Relaxed point defects in KLiC2 (Pmmn)

Each is one defect in a periodic cell, named by the atoms that it adds and removes. Nearby atoms may have rearranged, and its site needn't be the most stable one. Unless it was free, the lattice is the bulk crystal's, which may come from another functional.

C in place of one K atom (C33K15Li16, charge -3), loosely relaxed in r2SCAN:
64
Lattice="-8.2476 0 6.3823 -8.2476 0 -6.3823 0 -10.1172 6.3823" pbc="T T T"
K -8.317 -0.118 -3.268
K -7.304 -3.786 -2.244
C -5.702 -0.705 -1.436
C -13.242 -0.669 -1.306
C -9.277 -5.768 -1.177
C -5.34 -1.871 -1.141
C -9.333 -2.087 -0.969
C -9.429 -0.855 -0.779
Li -7.205 -6.311 -0.124
Li -9.172 -8.893 -0.05
Li -11.266 -6.381 -0.001
Li -11.425 -1.261 0.019
Li -9.284 -3.95 0.102
Li -13.428 -3.779 0.074
Li -5.223 -3.8 0.074
Li -7.311 -1.327 0.053
Li -2.209 -1.349 0.564
C -7.064 -9.501 0.747
C -7.147 -8.253 0.798
C -11.126 -8.311 1.215
C -7.225 -4.483 1.156
C -11.269 -4.447 1.194
C -11.444 -3.204 1.221
C -7.214 -3.23 1.225
C -2.99 -3.191 1.228
C -3.346 -4.391 1.307
K -4.971 -1.087 1.988
K -13.37 -6.475 2.07
K -13.472 -1.228 2.142
K -9.34 -1.296 2.222
K -9.15 -6.452 2.259
K -5.355 -6.606 2.374
K -7.3 -4.053 4.234
K -3.102 -3.771 4.195
K -11.077 -8.601 4.319
K -11.386 -3.751 4.259
K -3.332 -9.103 4.527
C -8.213 -7.852 4.614
C -8.912 -6.788 4.968
C -1.087 -7.019 5.127
C -13.419 -6.907 5.087
C -13.496 -5.657 5.173
C -9.196 -1.938 5.188
C -5.189 -1.904 5.207
C -9.243 -0.685 5.154
C -5.076 -6.902 5.272
C -9.571 -5.686 5.321
Li -6.428 -8.722 5.359
C -5.055 -5.651 5.385
Li -8.923 -8.998 6.244
Li -7.25 -6.48 6.212
Li -13.323 -8.838 6.254
Li -11.433 -6.173 6.346
Li -7.24 -1.355 6.292
Li -9.314 -3.922 6.454
C -11.416 -8.197 7.457
C -7.242 -8.323 7.634
C -7.184 -4.411 7.62
C -7.229 -3.154 7.559
C -7.253 -9.578 7.661
C -2.593 -9.524 7.736
C -11.462 -9.434 7.671
K -9.349 -6.379 8.455
K -7.187 -8.903 10.522

C in place of one K atom (C33K15Li16, charge -5), loosely relaxed in r2SCAN:
64
Lattice="-8.2476 0 6.3823 -8.2476 0 -6.3823 0 -10.1172 6.3823" pbc="T T T"
K -5.582 -0.651 -3.798
K -8.844 -0.645 -3.809
K -7.214 -3.608 -1.934
C -13.342 -0.657 -1.345
C -9.248 -5.693 -1.199
C -13.416 -1.895 -1.16
C -9.567 -0.798 -0.996
C -4.881 -0.796 -0.97
C -9.361 -2.031 -0.851
C -5.062 -2.034 -0.846
Li -7.221 -0.266 -0.738
Li -7.214 -6.309 -0.179
Li -11.157 -6.322 0.098
Li -11.505 -1.274 0.134
Li -2.915 -1.279 0.142
Li -9.275 -3.939 0.232
Li -5.154 -3.947 0.228
Li -13.407 -3.647 0.258
C -7.217 -9.499 0.522
C -7.216 -8.255 0.562
C -11.089 -8.231 1.191
C -7.209 -4.681 1.194
C -11.251 -4.441 1.307
C -3.203 -4.434 1.313
C -11.422 -3.195 1.314
C -2.977 -3.198 1.324
C -15.468 -2.946 1.266
C -7.225 -3.504 1.627
K -13.502 -6.472 1.939
K -9.215 -1.255 2.044
K -5.218 -1.265 2.046
K -5.545 -6.86 2.516
K -8.893 -6.85 2.522
C -7.218 -8.779 4.116
K -11.267 -8.85 4.185
K -3.167 -8.863 4.187
K -11.345 -3.795 4.258
K -3.079 -3.795 4.276
K -7.21 -3.918 4.435
C -13.367 -6.928 4.984
C -1.07 -6.93 4.99
C -9.337 -0.656 5.034
C -13.424 -5.691 5.178
C -9.258 -1.894 5.214
C -9.622 -6.711 5.328
C -4.797 -6.712 5.302
Li -8.819 -8.77 5.466
Li -5.618 -8.78 5.47
Li -7.213 -7.1 5.472
C -9.344 -5.499 5.522
C -5.088 -5.506 5.515
Li -13.4 -8.86 6.229
Li -1.033 -8.858 6.229
Li -7.216 -1.319 6.23
Li -11.53 -6.318 6.487
Li -9.263 -3.637 6.636
C -7.215 -8.38 7.23
C -11.588 -9.481 7.61
C -2.838 -9.484 7.602
C -11.594 -8.228 7.566
C -7.213 -9.514 7.791
C -7.199 -4.143 8.025
K -9.17 -6.461 8.327
K -7.218 -8.828 10.421

C in place of one K atom (C33K15Li16, charge +2, atomic moments summing to 0.5 μB), loosely relaxed in r2SCAN:
64
Lattice="-8.2476 0 6.3823 -8.2476 0 -6.3823 0 -10.1172 6.3823" pbc="T T T"
K -9.096 -1.023 -3.992
K -7.236 -3.856 -2.086
C -13.346 -0.669 -1.253
C -9.33 -5.757 -1.121
C -5.104 -1.981 -1.112
C -9.292 -1.935 -1.075
C -5.047 -0.728 -1.069
C -9.327 -0.681 -1.041
Li -7.192 -1.357 -0.233
Li -7.239 -6.373 -0.102
Li -11.258 -6.265 -0.023
Li -5.149 -3.869 0.025
Li -11.381 -1.294 -0.026
Li -2.992 -1.301 -0.033
Li -9.309 -3.854 0.059
Li -13.246 -3.585 0.084
C -7.175 -9.537 0.951
C -7.23 -8.283 0.983
C -3.099 -4.457 1.092
C -7.233 -4.446 1.118
C -7.2 -3.189 1.079
C -11.349 -4.444 1.172
C -11.384 -3.188 1.192
C -3.035 -3.204 1.167
K -9.227 -6.49 2.119
K -5.254 -6.479 2.145
K -13.453 -6.28 2.218
K -9.298 -1.336 2.16
K -5.075 -1.341 2.163
K -13.475 -1.162 2.321
K -7.119 -3.575 3.923
K -11.345 -8.854 4.107
K -3.092 -8.939 4.122
K -3.01 -3.798 4.117
K -11.314 -3.897 4.205
C -9.516 -6.41 5.125
C -5.067 -1.924 5.127
C -13.418 -7.003 5.152
C -1.09 -7.011 5.174
C -5.162 -5.802 5.188
C -13.433 -5.749 5.232
C -9.224 -1.991 5.175
C -9.269 -0.735 5.162
C -8.415 -6.983 5.296
C -6.02 -6.7 5.365
C -7.158 -7.451 5.736
Li -7.416 -5.312 6.192
Li -7.116 -1.297 6.247
Li -13.415 -8.91 6.325
Li -1.002 -8.931 6.324
Li -11.492 -6.322 6.306
Li -9.449 -9.059 6.43
Li -4.977 -9.188 6.499
C -7.128 -8.436 6.732
Li -9.327 -3.401 6.752
C -11.311 -8.226 7.41
C -3.211 -8.21 7.377
C -7.124 -3.219 7.365
C -11.361 -9.476 7.524
C -3.016 -9.445 7.511
C -7.15 -9.324 7.613
C -7.465 -4.314 7.875
K -9.39 -6.387 8.65
K -7.212 -8.923 10.578

C in place of one K atom (C33K15Li16, charge -2, atomic moments summing to 0.5 μB), loosely relaxed in r2SCAN:
64
Lattice="-8.2476 0 6.3823 -8.2476 0 -6.3823 0 -10.1172 6.3823" pbc="T T T"
K -8.32 -0.196 -3.259
K -7.307 -3.794 -2.252
C -5.716 -0.7 -1.43
C -13.27 -0.669 -1.296
C -9.281 -5.776 -1.166
C -13.413 -1.91 -1.16
C -5.356 -1.871 -1.15
C -9.337 -2.093 -0.957
C -9.454 -0.858 -0.798
Li -7.189 -6.307 -0.126
Li -9.154 -8.911 -0.045
Li -11.425 -1.29 0.023
Li -7.328 -1.326 0.043
Li -9.284 -3.956 0.107
Li -13.398 -3.791 0.083
Li -5.234 -3.798 0.063
Li -2.217 -1.349 0.566
C -7.05 -9.487 0.791
C -7.123 -8.238 0.842
C -11.135 -8.312 1.2
C -11.273 -4.465 1.209
C -7.223 -4.484 1.178
C -11.428 -3.219 1.243
C -7.214 -3.229 1.229
C -2.979 -3.205 1.214
C -3.305 -4.416 1.262
K -4.987 -1.076 1.945
K -13.377 -6.486 2.072
K -9.159 -6.472 2.194
K -9.333 -1.306 2.235
K -13.437 -1.219 2.152
K -5.261 -6.572 2.322
K -7.212 -3.926 4.216
K -3.094 -3.757 4.175
K -11.152 -8.72 4.257
K -11.41 -3.717 4.273
K -3.329 -9.109 4.566
C -8.287 -7.888 4.649
C -8.926 -6.775 4.987
C -13.399 -6.915 5.084
C -1.069 -7.029 5.162
C -5.131 -6.91 5.243
C -13.486 -5.666 5.171
C -9.194 -1.96 5.208
C -9.216 -0.706 5.168
C -5.072 -5.66 5.35
C -9.527 -5.646 5.335
Li -6.443 -8.739 5.416
Li -13.322 -8.843 6.25
Li -7.234 -6.4 6.259
Li -11.469 -6.185 6.301
Li -7.218 -1.344 6.312
Li -9.118 -9.028 6.364
Li -3.036 -6.376 6.369
Li -9.266 -3.848 6.474
C -11.325 -8.187 7.365
C -7.285 -9.54 7.62
C -11.413 -9.414 7.619
C -7.302 -8.284 7.607
C -7.193 -4.426 7.58
C -7.204 -3.167 7.558
C -2.587 -9.521 7.73
K -9.357 -6.349 8.529
K -7.188 -8.905 10.511

C in place of one K atom (C33K15Li16, charge -4, atomic moments summing to 0.5 μB), relaxed in r2SCAN:
64
Lattice="-8.2476 0 6.3823 -8.2476 0 -6.3823 0 -10.1172 6.3823" pbc="T T T"
K -8.926 -0.751 -3.823
K -7.216 -3.708 -1.97
C -13.361 -0.645 -1.309
C -9.258 -5.703 -1.181
C -13.412 -1.884 -1.13
C -9.557 -0.808 -0.986
C -4.879 -0.813 -0.976
C -9.314 -2.036 -0.869
C -5.115 -2.042 -0.864
Li -7.222 -0.435 -0.903
Li -7.214 -6.313 -0.16
Li -11.149 -6.322 0.097
Li -11.506 -1.268 0.138
Li -2.914 -1.272 0.14
Li -9.258 -3.939 0.227
Li -5.175 -3.948 0.225
Li -13.419 -3.651 0.249
C -7.215 -8.233 0.644
C -7.217 -9.48 0.655
C -11.096 -8.228 1.196
C -7.213 -4.656 1.199
C -11.247 -4.432 1.299
C -3.207 -4.427 1.3
C -11.424 -3.188 1.312
C -2.98 -3.191 1.311
C -15.465 -2.957 1.273
C -7.22 -3.474 1.618
K -13.5 -6.466 1.94
K -9.215 -1.237 2.047
K -5.215 -1.243 2.048
K -8.943 -6.79 2.507
K -5.489 -6.795 2.505
K -13.751 -0.757 2.561
C -7.217 -8.821 4.126
K -11.293 -8.852 4.199
K -3.138 -8.858 4.2
K -11.348 -3.793 4.264
K -3.08 -3.793 4.271
K -7.211 -3.841 4.416
C -13.394 -6.945 5.007
C -1.039 -6.942 5.009
C -9.316 -0.641 5.072
C -13.42 -5.706 5.193
C -9.261 -1.882 5.242
C -9.636 -6.698 5.306
C -4.79 -6.702 5.293
Li -7.213 -7.031 5.392
Li -8.831 -8.786 5.492
Li -5.604 -8.795 5.489
C -9.318 -5.497 5.482
C -5.109 -5.503 5.478
Li -13.409 -8.851 6.266
Li -1.022 -8.848 6.266
Li -7.216 -1.296 6.281
Li -11.539 -6.319 6.482
Li -9.252 -3.643 6.628
C -7.214 -8.323 7.129
C -11.576 -9.477 7.621
C -2.855 -9.481 7.617
C -11.582 -8.225 7.575
C -7.214 -9.416 7.742
C -7.21 -4.166 7.994
K -9.177 -6.46 8.326
K -7.215 -8.88 10.469

C in place of one Li atom (C33K16Li15, charge +1), loosely relaxed in r2SCAN:
64
Lattice="-8.2476 0 6.3823 -8.2476 0 -6.3823 0 -10.1172 6.3823" pbc="T T T"
K -9.247 -1.165 -4.185
K -7.226 -4.085 -2.146
C -9.502 -5.704 -1.263
C -9.325 -0.668 -1.173
C -9.218 -1.918 -1.093
C -13.443 -1.771 -1.139
C -5.203 -0.776 -1.147
C -13.49 -0.517 -1.063
C -5.243 -2.029 -1.045
Li -7.258 -1.208 -0.204
Li -9.354 -3.861 -0.016
Li -13.427 -3.748 0.048
Li -3.105 -1.302 -0.009
Li -11.345 -1.237 -0.012
Li -5.097 -3.753 0.24
C -6.574 -6.355 0.413
C -6.976 -7.63 0.887
C -6.975 -5.087 0.904
C -11.337 -4.393 1.125
C -3.104 -4.427 1.066
C -11.377 -3.137 1.112
C -7.234 -8.821 1.207
C -7.228 -3.899 1.244
C -3.089 -3.177 1.185
K -13.4 -6.322 2.009
K -9.354 -6.332 2.143
K -9.234 -1.372 2.192
K -13.453 -1.294 2.247
K -5.213 -1.264 2.244
K -4.73 -6.321 2.54
K -11.364 -3.885 4.147
K -3.128 -8.986 4.177
K -11.376 -8.755 4.152
K -7.229 -8.815 4.186
K -7.226 -3.827 4.212
K -3.111 -3.67 4.192
C -13.033 -6.307 4.823
C -1.274 -6.958 5.104
C -9.238 -6.954 5.224
C -9.238 -5.698 5.23
C -9.327 -1.868 5.217
C -5.214 -6.957 5.328
C -5.209 -5.7 5.333
C -9.239 -0.616 5.273
C -13.883 -6.334 5.743
Li -7.265 -1.282 6.205
Li -1.133 -8.801 6.346
Li -11.275 -6.321 6.262
Li -3.13 -6.329 6.289
Li -9.292 -8.872 6.399
Li -5.184 -8.908 6.432
Li -7.257 -6.322 6.362
Li -9.29 -3.776 6.406
Li -13.348 -8.927 6.627
C -11.355 -8.224 7.439
C -7.24 -9.557 7.499
C -3.145 -9.517 7.495
C -7.254 -8.3 7.538
C -3.097 -8.261 7.505
C -7.252 -4.343 7.543
C -7.242 -3.086 7.503
C -11.343 -9.475 7.558
K -9.295 -6.324 8.538
K -7.238 -8.571 10.615

C in place of one Li atom (C33K16Li15, charge +3), loosely relaxed in r2SCAN:
64
Lattice="-8.2476 0 6.3823 -8.2476 0 -6.3823 0 -10.1172 6.3823" pbc="T T T"
K -9.283 -1.277 -4.132
K -7.22 -3.808 -2.334
C -9.2 -2 -1.054
C -5.236 -2.005 -1.053
C -13.394 -1.8 -1.138
C -5.142 -0.753 -1.131
C -9.295 -0.748 -1.132
C -13.495 -0.55 -1.037
C -8.463 -6.286 -0.869
Li -7.218 -1.167 -0.187
C -7.22 -6.296 -0.054
Li -13.393 -3.772 0.036
Li -11.34 -1.274 0
Li -3.097 -1.274 0.002
Li -9.34 -8.946 0.218
Li -5.074 -3.76 0.153
Li -9.356 -3.741 0.17
C -7.217 -7.569 0.741
C -7.223 -5.03 0.751
C -11.279 -4.442 1.055
C -3.156 -4.441 1.061
C -11.345 -3.191 1.162
C -3.088 -3.19 1.163
C -7.217 -8.693 1.275
C -7.223 -3.896 1.269
K -13.392 -6.333 2.059
K -9.27 -1.287 2.245
K -5.168 -1.298 2.244
K -13.4 -1.286 2.253
K -9.467 -6.33 2.391
K -4.972 -6.327 2.39
K -11.352 -8.852 4.2
K -3.092 -8.857 4.195
K -7.219 -8.845 4.25
K -11.321 -3.794 4.172
K -7.219 -3.837 4.244
K -3.106 -3.803 4.179
C -1.328 -6.282 4.968
C -13.111 -6.236 4.969
C -9.289 -1.795 5.248
C -9.256 -6.966 5.282
C -5.184 -6.966 5.284
C -9.254 -5.709 5.277
C -5.183 -5.709 5.278
C -9.19 -0.545 5.347
C -14.224 -6.272 5.515
Li -7.219 -1.412 6.18
Li -11.25 -6.323 6.281
Li -7.22 -6.341 6.348
Li -3.19 -6.33 6.282
Li -9.29 -8.902 6.424
Li -5.148 -8.905 6.427
Li -9.29 -3.77 6.421
Li -13.354 -8.961 6.61
C -11.421 -8.222 7.431
C -3.019 -8.224 7.437
C -7.218 -9.557 7.509
C -7.219 -8.299 7.526
C -7.219 -4.379 7.509
C -7.217 -3.121 7.5
C -11.339 -9.47 7.564
C -3.101 -9.472 7.564
K -9.296 -6.339 8.439
K -7.217 -8.834 10.457

C in place of one Li atom (C33K16Li15, charge -1), loosely relaxed in r2SCAN:
64
Lattice="-8.2476 0 6.3823 -8.2476 0 -6.3823 0 -10.1172 6.3823" pbc="T T T"
K -9.285 -1.28 -4.176
K -7.225 -3.921 -2.051
C -9.391 -1.846 -1.214
C -13.391 -0.64 -1.171
C -9.423 -6.936 -1.083
C -9.429 -5.68 -1.078
C -13.449 -1.894 -1.137
C -5.151 -1.902 -1.131
C -9.357 -0.594 -1.14
C -5.218 -0.648 -1.125
Li -7.325 -1.235 -0.079
Li -13.44 -3.766 0.036
Li -9.367 -3.71 0.006
Li -3.13 -1.283 -0.011
Li -11.389 -1.242 -0.021
Li -5.061 -3.743 0.172
C -7.271 -9.619 1.03
C -7.347 -3.05 1.041
C -11.382 -3.138 1.145
C -11.373 -4.394 1.159
C -3.085 -3.143 1.195
C -2.967 -4.39 1.281
C -7.085 -8.462 1.476
C -6.952 -4.151 1.493
K -13.464 -6.325 1.928
K -8.979 -6.27 1.925
K -5.192 -6.349 2.147
K -13.473 -1.266 2.235
K -5.234 -1.288 2.206
K -9.311 -1.229 2.226
K -11.385 -8.821 4.141
K -3.165 -8.835 4.218
K -11.38 -3.817 4.157
K -3.174 -3.813 4.188
K -7.285 -8.831 4.264
K -7.27 -3.81 4.266
C -14.063 -6.331 4.529
C -9.381 -6.948 5.199
C -9.368 -5.692 5.188
C -9.367 -0.66 5.204
C -5.214 -6.955 5.261
C -5.207 -5.7 5.264
C -9.336 -1.914 5.252
C -13.297 -7.047 5.48
C -13.279 -5.622 5.471
Li -7.36 -6.324 6.31
Li -7.269 -1.304 6.297
Li -5.208 -8.884 6.421
Li -1.084 -8.887 6.416
Li -9.355 -8.824 6.436
Li -3.093 -6.318 6.365
Li -9.336 -3.814 6.436
Li -13.337 -8.937 6.537
Li -11.309 -6.323 6.493
C -7.257 -9.475 7.549
C -3.139 -9.497 7.523
C -7.296 -8.224 7.453
C -3.116 -8.241 7.531
C -7.291 -4.426 7.457
C -7.233 -3.176 7.546
C -11.364 -9.506 7.587
C -11.226 -8.261 7.676
K -9.174 -6.322 8.748
K -7.229 -8.73 10.697

C in place of one Li atom (C33K16Li15, charge -3), loosely relaxed in r2SCAN:
64
Lattice="-8.2476 0 6.3823 -8.2476 0 -6.3823 0 -10.1172 6.3823" pbc="T T T"
K -9.262 -1.227 -4.196
K -7.259 -3.942 -1.925
C -9.402 -1.872 -1.204
C -13.267 -0.696 -1.238
C -5.266 -0.631 -1.165
C -13.4 -1.943 -1.134
C -5.107 -1.874 -1.065
C -9.295 -0.619 -1.137
C -9.544 -5.658 -1.039
Li -11.341 -1.265 -0.052
Li -7.348 -1.228 -0.058
Li -9.42 -3.699 0.016
Li -3.129 -1.304 -0.033
Li -13.448 -3.805 0.084
Li -5.082 -3.758 0.162
C -7.134 -9.566 1.044
C -7.402 -3.006 1.125
C -11.428 -4.399 1.181
C -11.365 -3.144 1.204
C -3.072 -3.141 1.214
C -2.967 -4.394 1.251
C -7.676 -8.554 1.548
C -7.028 -4.147 1.499
K -5.441 -6.532 1.714
K -9.158 -6.167 2.016
K -13.409 -6.369 2.158
K -13.419 -1.272 2.242
K -5.231 -1.264 2.191
K -9.313 -1.217 2.292
K -11.149 -8.832 3.999
K -3.233 -3.877 4.143
K -3.177 -8.831 4.193
K -11.395 -3.99 4.243
K -7.261 -8.791 4.302
K -7.235 -3.797 4.282
C -14.228 -6.293 4.68
C -12.985 -7.025 5.097
C -5.221 -6.944 5.204
C -9.251 -6.932 5.314
C -1.29 -6.91 5.289
C -9.216 -5.678 5.289
C -5.25 -5.692 5.298
C -9.303 -1.89 5.287
C -9.316 -0.633 5.263
C -13.383 -5.539 5.424
Li -12.982 -8.924 6.222
Li -11.364 -6.435 6.274
Li -7.14 -1.269 6.298
Li -5.219 -8.849 6.411
Li -1.143 -8.814 6.444
Li -7.246 -6.288 6.408
Li -3.215 -6.322 6.374
Li -9.316 -8.839 6.474
Li -9.282 -3.798 6.472
C -3.176 -9.516 7.444
C -3.216 -8.26 7.44
C -7.254 -8.209 7.524
C -11.3 -9.545 7.557
C -7.246 -9.464 7.572
C -7.23 -4.383 7.578
C -7.225 -3.126 7.563
C -11.291 -8.284 7.651
K -9.212 -6.316 8.731
K -7.18 -8.672 10.788

C in place of one Li atom (C33K16Li15, charge +2, atomic moments summing to 0.5 μB), loosely relaxed in r2SCAN:
64
Lattice="-8.2476 0 6.3823 -8.2476 0 -6.3823 0 -10.1172 6.3823" pbc="T T T"
K -9.293 -1.321 -4.104
K -7.213 -3.882 -2.103
C -9.565 -6.215 -1.303
C -5.137 -1.936 -1.163
C -9.288 -1.942 -1.15
C -13.42 -1.825 -1.105
C -9.317 -0.684 -1.138
C -5.114 -0.679 -1.143
C -13.43 -0.569 -1.102
C -8.446 -6.578 -0.884
C -7.226 -7.047 -0.37
Li -7.208 -1.258 -0.066
Li -11.33 -1.265 -0.032
Li -3.103 -1.266 -0.035
Li -13.413 -3.769 0.056
Li -9.265 -3.614 0.246
Li -5.166 -3.59 0.247
C -7.223 -8.123 0.546
C -11.291 -4.422 1.089
C -3.156 -4.42 1.082
C -11.335 -3.168 1.149
C -7.205 -3.087 1.085
C -3.099 -3.167 1.154
C -15.468 -3.121 1.178
C -7.225 -9.161 1.25
C -7.239 -4.301 1.403
K -13.389 -6.309 2.111
K -9.24 -6.282 2.227
K -5.213 -6.268 2.22
K -9.294 -1.252 2.221
K -5.135 -1.243 2.23
K -13.391 -1.318 2.269
K -11.306 -8.789 4.164
K -3.125 -8.782 4.16
K -11.312 -3.845 4.191
K -7.221 -3.796 4.238
K -3.125 -3.836 4.196
K -7.218 -8.895 4.261
C -13.122 -6.245 5.081
C -9.252 -6.947 5.239
C -5.188 -6.944 5.234
C -9.244 -5.691 5.291
C -5.195 -5.688 5.284
C -9.27 -1.83 5.274
C -9.252 -0.574 5.272
C -14.245 -6.592 5.501
Li -11.238 -6.288 6.314
Li -3.203 -6.286 6.311
Li -7.221 -1.357 6.293
Li -9.279 -8.874 6.402
Li -5.154 -8.873 6.396
Li -7.22 -6.298 6.35
Li -9.274 -3.769 6.438
Li -13.266 -9.024 6.552
Li -1.171 -9.039 6.556
C -7.215 -9.477 7.449
C -3.041 -8.197 7.448
C -11.398 -8.196 7.457
C -7.219 -8.221 7.502
C -11.34 -9.448 7.555
C -3.093 -9.448 7.556
C -7.218 -4.378 7.606
K -9.299 -6.302 8.494
K -7.218 -9.09 10.321

C in place of one Li atom (C33K16Li15, charge -2, atomic moments summing to 0.5 μB), loosely relaxed in r2SCAN:
64
Lattice="-8.2476 0 6.3823 -8.2476 0 -6.3823 0 -10.1172 6.3823" pbc="T T T"
K -9.235 -1.228 -4.201
K -7.193 -3.988 -1.964
C -13.281 -0.724 -1.258
C -9.377 -1.857 -1.215
C -13.402 -1.968 -1.149
C -5.133 -1.871 -1.096
C -9.31 -0.605 -1.134
C -5.22 -0.619 -1.135
C -9.498 -5.651 -1.041
Li -7.315 -1.216 -0.072
Li -9.381 -3.705 0.019
Li -11.34 -1.27 -0.034
Li -3.113 -1.276 -0.014
Li -9.361 -8.811 0.064
Li -13.431 -3.803 0.061
Li -5.058 -3.774 0.154
C -7.072 -9.573 1.03
C -7.352 -2.998 1.082
C -11.421 -4.389 1.184
C -11.352 -3.136 1.165
C -3.065 -3.121 1.191
C -2.981 -4.373 1.276
C -7.093 -4.148 1.513
C -7.623 -8.577 1.558
K -5.456 -6.5 1.78
K -9.157 -6.205 2.015
K -13.456 -6.349 2.087
K -5.223 -1.265 2.186
K -13.418 -1.296 2.264
K -9.287 -1.211 2.276
K -11.243 -8.857 4.043
K -3.191 -3.86 4.146
K -3.167 -8.809 4.215
K -11.361 -3.826 4.204
K -7.278 -8.801 4.295
K -7.24 -3.824 4.275
C -14.14 -6.318 4.626
C -5.237 -6.954 5.244
C -9.308 -5.677 5.24
C -13.15 -7.127 5.289
C -9.33 -6.932 5.266
C -1.251 -6.904 5.293
C -5.225 -5.7 5.291
C -9.287 -1.878 5.283
C -9.309 -0.622 5.267
C -13.275 -5.562 5.41
Li -13.161 -8.998 6.344
Li -7.117 -1.28 6.286
Li -5.217 -8.854 6.422
Li -11.385 -6.362 6.352
Li -7.318 -6.302 6.365
Li -3.176 -6.307 6.364
Li -9.352 -8.824 6.458
Li -9.31 -3.796 6.46
C -7.257 -9.46 7.548
C -3.165 -9.493 7.47
C -7.289 -8.207 7.491
C -3.182 -8.238 7.479
C -7.267 -4.398 7.508
C -7.2 -3.145 7.549
C -11.335 -9.551 7.584
C -11.257 -8.301 7.694
K -9.222 -6.312 8.74
K -7.186 -8.673 10.751
